Relaxed surfaces of LaMoTa3W3S14 (P63/m)

Miller indices refer to the conventional cell with roughly a = 8.6 Å, c = 14.1 Å. A slab's termination, or an adsorbate's site, needn't be the most stable one. Unless it was free, the lattice is the bulk crystal's, which may come from another functional.

A (0001) slab (4 La, 4 Mo, 56 S, 12 Ta and 12 W atoms), relaxed in r2SCAN+rVV10:
88
Lattice="8.5974 0 0 0 14.8912 0 0 0 29.6789" pbc="T T F"
La 0.007 0.004 8.166
S 3.679 0.719 9.711
S 0.658 1.948 9.742
S 6.113 2.883 9.722
S 7.365 11.292 9.749
S 6.585 14.494 9.737
S 3.081 3.927 9.753
S 0.012 5.018 9.77
S 5.57 6.02 9.774
S 2.432 7.089 9.788
S 8.016 8.163 9.788
S 4.932 9.244 9.784
S 1.845 10.25 9.778
S 4.291 12.358 9.76
S 1.328 13.332 9.751
Ta 1.854 0.363 11.282
Ta 7.332 1.445 11.274
Mo 4.283 2.477 11.286
W 1.254 3.633 11.315
W 6.802 4.584 11.302
Ta 3.699 5.666 11.337
W 0.588 6.737 11.34
Ta 6.172 7.809 11.347
Mo 0.017 9.931 11.34
W 5.543 11.031 11.316
W 2.502 11.982 11.329
Ta 7.966 13.082 11.293
W 4.812 14.153 11.292
Ta 3.074 8.866 11.354
S 0.626 1.859 12.832
S 6.118 2.842 12.844
S 1.279 13.414 12.844
S 6.642 14.522 12.82
S 3.681 0.717 12.853
S 3.077 3.866 12.881
S 0.003 4.967 12.873
S 5.625 5.934 12.89
S 2.366 7.059 12.916
S 8.022 8.172 12.909
S 4.965 9.335 12.902
S 1.832 10.296 12.917
S 7.37 11.343 12.88
S 4.299 12.408 12.871
La 4.343 7.444 14.811
La 8.553 0.002 14.868
S 1.933 0.386 16.763
S 7.271 1.512 16.789
S 4.295 2.479 16.806
S 1.222 3.58 16.798
S 6.778 4.604 16.835
S 3.673 5.587 16.847
S 0.618 6.728 16.826
S 3.02 8.923 16.834
S -0.001 9.928 16.808
S 5.526 10.994 16.799
S 2.467 12.041 16.762
S 7.931 13.002 16.776
S 4.874 14.165 16.77
S 6.254 7.814 16.859
W 3.711 0.708 18.339
Ta 0.6 1.779 18.342
Mo 4.281 12.406 18.339
Ta 1.225 13.471 18.325
Ta 6.724 14.528 18.331
W 6.094 2.862 18.377
W 3.044 3.813 18.364
Mo 0.015 4.969 18.393
Ta 5.564 6.001 18.405
Ta 2.444 7.082 18.396
W 8.084 8.183 18.387
Ta 4.93 9.255 18.386
W 1.797 10.354 18.35
W 7.353 11.306 18.363
S 1.867 0.357 19.891
S 7.326 1.426 19.905
S 4.287 2.428 19.909
S 1.218 3.519 19.926
S 3.64 5.497 19.937
S 6.312 7.842 19.942
S 2.971 9.005 19.927
S 0.008 9.979 19.919
S 5.531 11.044 19.93
S 2.454 12.087 19.901
S 7.964 13.093 19.895
S 4.88 14.174 19.891
S 6.783 4.563 19.957
S 0.619 6.727 19.968
La 4.291 7.442 21.513

A (0001) slab (8 La, 8 Mo, 112 S, 24 Ta and 24 W atoms), relaxed in r2SCAN+rVV10 with the first 90 atoms held:
176
Lattice="8.5974 0 0 0 14.8912 0 0 0 43.7178" pbc="T T F"
La 0 0 14.839
La 4.299 7.446 14.839
S 1.949 0.379 16.803
S 7.294 1.498 16.803
S 4.299 2.482 16.791
S 1.226 3.564 16.781
S 6.772 4.602 16.781
S 3.653 5.568 16.803
S 0.599 6.725 16.781
S 6.248 7.825 16.803
S 2.996 8.944 16.803
S 0 9.927 16.791
S 5.525 11.009 16.781
S 2.473 12.048 16.781
S 7.952 13.014 16.803
S 4.898 14.171 16.781
W 3.758 0.726 18.349
Ta 0.618 1.801 18.349
W 6.09 2.891 18.349
W 3.049 3.828 18.349
Mo 0 4.964 18.349
Ta 5.549 6.01 18.349
Ta 2.43 7.081 18.349
W 8.056 8.172 18.349
Ta 4.917 9.247 18.349
W 1.791 10.337 18.349
W 7.348 11.274 18.349
Mo 4.299 12.409 18.349
Ta 1.251 13.455 18.349
Ta 6.728 14.526 18.349
S 1.949 0.379 19.895
S 7.294 1.498 19.895
S 4.299 2.482 19.908
S 1.226 3.564 19.917
S 6.772 4.602 19.917
S 3.653 5.568 19.895
S 0.599 6.725 19.917
S 6.248 7.825 19.895
S 2.996 8.944 19.895
S 0 9.927 19.908
S 5.525 11.009 19.917
S 2.473 12.048 19.917
S 7.952 13.014 19.895
S 4.898 14.171 19.917
La 0 0 21.859
La 4.299 7.446 21.859
S 3.699 0.72 23.8
S 0.646 1.878 23.823
S 6.124 2.844 23.8
S 3.073 3.882 23.8
S 0 4.964 23.81
S 5.602 5.947 23.823
S 2.35 7.066 23.823
S 7.998 8.166 23.8
S 4.945 9.323 23.823
S 1.825 10.289 23.8
S 7.371 11.327 23.8
S 4.299 12.409 23.81
S 1.303 13.393 23.823
S 6.648 14.512 23.823
Ta 1.869 0.365 25.369
Ta 7.347 1.436 25.369
Mo 4.299 2.482 25.369
W 1.25 3.617 25.369
W 6.807 4.555 25.369
Ta 3.68 5.644 25.369
W 0.541 6.719 25.369
Ta 6.168 7.811 25.369
Ta 3.048 8.882 25.369
Mo 0 9.927 25.369
W 5.548 11.063 25.369
W 2.508 12 25.369
Ta 7.979 13.09 25.369
W 4.84 14.165 25.369
S 3.699 0.72 26.937
S 0.646 1.878 26.915
S 6.124 2.844 26.937
S 3.073 3.882 26.937
S 0 4.964 26.927
S 5.602 5.947 26.915
S 2.35 7.066 26.915
S 7.998 8.166 26.937
S 4.945 9.323 26.915
S 1.825 10.289 26.937
S 7.371 11.327 26.937
S 4.299 12.409 26.927
S 1.303 13.393 26.915
S 6.648 14.512 26.915
La 0 0 28.878
La 4.299 7.446 28.878
La 0.001 0.002 8.171
S 3.679 0.718 9.722
S 0.655 1.945 9.747
S 6.111 2.881 9.729
S 6.583 14.497 9.749
S 3.079 3.923 9.754
S 0.006 5.014 9.768
S 5.567 6.018 9.771
S 2.428 7.088 9.78
S 8.012 8.166 9.78
S 4.931 9.247 9.78
S 1.844 10.252 9.773
S 7.363 11.297 9.751
S 4.293 12.362 9.765
S 1.326 13.335 9.757
Ta 1.853 0.364 11.291
Ta 7.331 1.447 11.284
Mo 4.281 2.479 11.294
W 1.252 3.635 11.316
W 6.797 4.588 11.305
Ta 3.696 5.668 11.333
W 0.583 6.739 11.331
Ta 6.169 7.809 11.342
Ta 3.072 8.865 11.347
Mo 0.017 9.932 11.335
W 5.542 11.029 11.318
W 2.503 11.98 11.328
Ta 7.965 13.082 11.299
W 4.812 14.153 11.305
S 0.626 1.869 12.838
S 1.284 13.403 12.846
S 6.644 14.523 12.835
S 3.679 0.719 12.864
S 6.115 2.848 12.851
S 3.074 3.873 12.883
S 0 4.974 12.871
S 5.615 5.945 12.892
S 2.358 7.061 12.904
S 8.02 8.171 12.902
S 4.961 9.325 12.9
S 1.831 10.291 12.913
S 7.369 11.337 12.882
S 4.299 12.402 12.876
S 1.94 0.385 30.814
S 7.281 1.501 30.826
S 4.299 2.472 30.846
S 1.225 3.573 30.835
S 0 9.935 30.842
S 5.527 11 30.836
S 2.468 12.046 30.805
S 7.935 13.011 30.817
S 4.877 14.165 30.816
S 6.781 4.597 30.867
S 3.673 5.576 30.88
S 0.62 6.727 30.854
S 6.252 7.814 30.883
S 3.015 8.934 30.871
W 3.716 0.707 32.387
Ta 0.603 1.778 32.385
W 6.099 2.857 32.413
W 3.047 3.81 32.402
Mo 0.018 4.967 32.424
Ta 5.565 5.999 32.433
Ta 2.446 7.082 32.426
W 8.084 8.183 32.413
Ta 4.931 9.255 32.418
W 1.796 10.356 32.389
W 7.354 11.308 32.4
Mo 4.282 12.405 32.383
Ta 1.227 13.472 32.371
Ta 6.727 14.527 32.376
S 1.871 0.358 33.938
S 7.329 1.428 33.946
S 2.454 12.085 33.945
S 7.965 13.089 33.938
S 4.884 14.171 33.938
S 4.293 2.432 33.95
S 1.22 3.522 33.964
S 6.785 4.565 33.988
S 3.643 5.5 33.97
S 0.62 6.728 33.996
S 6.313 7.84 33.969
S 2.973 9.002 33.961
S 0.005 9.975 33.952
S 5.533 11.04 33.967
La 4.298 7.444 35.547
